Relaxed structures: Sr3Sc2O5Te

In Sr3Sc2O5Te, every Te atom was replaced by S or Se. Each began in the structure of Sr3Sc2O5Te, and the atoms and the lattice relaxed within its symmetry.

Sr3Sc2O5Te (P4/mmm), relaxed in N12 (VASP):
{"group": "P4/mmm", "cell": {"a": 4.095, "c": 11.098}, "sites": [["O", "1c", 0.5, 0.5, 0], ["O", "4i", 0, 0.5, 0.1978], ["Sc", "2h", 0.5, 0.5, 0.1757], ["Sr", "1a", 0, 0, 0], ["Sr", "2g", 0, 0, 0.3309], ["Te", "1d", 0.5, 0.5, 0.5]]}

Sr3Sc2O5Te (P4/mmm), relaxed in r2SCAN+D3(BJ)-ATM (our DFT code):
{"group": "P4/mmm", "cell": {"a": 4.119, "c": 11.112}, "sites": [["O", "1c", 0.5, 0.5, 0], ["O", "4i", 0, 0.5, 0.1979], ["Sc", "2h", 0.5, 0.5, 0.1765], ["Sr", "1a", 0, 0, 0], ["Sr", "2g", 0, 0, 0.3314], ["Te", "1d", 0.5, 0.5, 0.5]]}

Sr3Sc2O5S (P4/mmm), relaxed in PBEsol (our DFT code):
{"group": "P4/mmm", "cell": {"a": 4.045, "c": 10.692}, "sites": [["O", "1c", 0.5, 0.5, 0], ["O", "4i", 0, 0.5, 0.2082], ["S", "1d", 0.5, 0.5, 0.5], ["Sc", "2h", 0.5, 0.5, 0.1843], ["Sr", "1a", 0, 0, 0], ["Sr", "2g", 0, 0, 0.3461]]}

Sr3Sc2O5S (P4/mmm), relaxed in N12 (VASP):
{"group": "P4/mmm", "cell": {"a": 4.033, "c": 10.762}, "sites": [["O", "1c", 0.5, 0.5, 0], ["O", "4i", 0, 0.5, 0.2069], ["S", "1d", 0.5, 0.5, 0.5], ["Sc", "2h", 0.5, 0.5, 0.1821], ["Sr", "1a", 0, 0, 0], ["Sr", "2g", 0, 0, 0.3455]]}

Sr3Sc2O5S (P4/mmm), relaxed in r2SCAN+D3(BJ)-ATM (our DFT code):
{"group": "P4/mmm", "cell": {"a": 4.06, "c": 10.728}, "sites": [["O", "1c", 0.5, 0.5, 0], ["O", "4i", 0, 0.5, 0.2076], ["S", "1d", 0.5, 0.5, 0.5], ["Sc", "2h", 0.5, 0.5, 0.184], ["Sr", "1a", 0, 0, 0], ["Sr", "2g", 0, 0, 0.3463]]}

Sr3Sc2O5Se (P4/mmm), relaxed in PBEsol (our DFT code):
{"group": "P4/mmm", "cell": {"a": 4.065, "c": 10.816}, "sites": [["O", "1c", 0.5, 0.5, 0], ["O", "4i", 0, 0.5, 0.205], ["Sc", "2h", 0.5, 0.5, 0.1818], ["Se", "1d", 0.5, 0.5, 0.5], ["Sr", "1a", 0, 0, 0], ["Sr", "2g", 0, 0, 0.3413]]}

Sr3Sc2O5Se (P4/mmm), relaxed in N12 (VASP):
{"group": "P4/mmm", "cell": {"a": 4.057, "c": 10.859}, "sites": [["O", "1c", 0.5, 0.5, 0], ["O", "4i", 0, 0.5, 0.2042], ["Sc", "2h", 0.5, 0.5, 0.1807], ["Se", "1d", 0.5, 0.5, 0.5], ["Sr", "1a", 0, 0, 0], ["Sr", "2g", 0, 0, 0.3406]]}

Sr3Sc2O5Se (P4/mmm), relaxed in r2SCAN+D3(BJ)-ATM (our DFT code):
{"group": "P4/mmm", "cell": {"a": 4.08, "c": 10.856}, "sites": [["O", "1c", 0.5, 0.5, 0], ["O", "4i", 0, 0.5, 0.2043], ["Sc", "2h", 0.5, 0.5, 0.1814], ["Se", "1d", 0.5, 0.5, 0.5], ["Sr", "1a", 0, 0, 0], ["Sr", "2g", 0, 0, 0.3414]]}

Sr3Sc2O5Se (P4/mmm), held on the lattice of Sr3Sc2O5Te, relaxed in r2SCAN (our DFT code):
{"group": "P4/mmm", "cell": {"a": 4.132, "c": 11.156}, "sites": [["O", "1c", 0.5, 0.5, 0], ["O", "4i", 0, 0.5, 0.2013], ["Sc", "2h", 0.5, 0.5, 0.1777], ["Se", "1d", 0.5, 0.5, 0.5], ["Sr", "1a", 0, 0, 0], ["Sr", "2g", 0, 0, 0.3376]]}

Sr3Sc2O5Se (P4/mmm), held on the lattice of Sr3Sc2O5Te, relaxed in PBEsol (our DFT code):
{"group": "P4/mmm", "cell": {"a": 4.103, "c": 11.051}, "sites": [["O", "1c", 0.5, 0.5, 0], ["O", "4i", 0, 0.5, 0.2027], ["Sc", "2h", 0.5, 0.5, 0.1789], ["Se", "1d", 0.5, 0.5, 0.5], ["Sr", "1a", 0, 0, 0], ["Sr", "2g", 0, 0, 0.3383]]}

Sr3Sc2O5Se (P4/mmm), held on the lattice of Sr3Sc2O5Te, relaxed in N12 (VASP):
{"group": "P4/mmm", "cell": {"a": 4.096, "c": 11.087}, "sites": [["O", "1c", 0.5, 0.5, 0], ["O", "4i", 0, 0.5, 0.2017], ["Sc", "2h", 0.5, 0.5, 0.1777], ["Se", "1d", 0.5, 0.5, 0.5], ["Sr", "1a", 0, 0, 0], ["Sr", "2g", 0, 0, 0.3376]]}

Sr3Sc2O5Se (P4/mmm), held on the lattice of Sr3Sc2O5Te, relaxed in r2SCAN+D3(BJ)-ATM (our DFT code):
{"group": "P4/mmm", "cell": {"a": 4.119, "c": 11.114}, "sites": [["O", "1c", 0.5, 0.5, 0], ["O", "4i", 0, 0.5, 0.2019], ["Sc", "2h", 0.5, 0.5, 0.1782], ["Se", "1d", 0.5, 0.5, 0.5], ["Sr", "1a", 0, 0, 0], ["Sr", "2g", 0, 0, 0.3383]]}
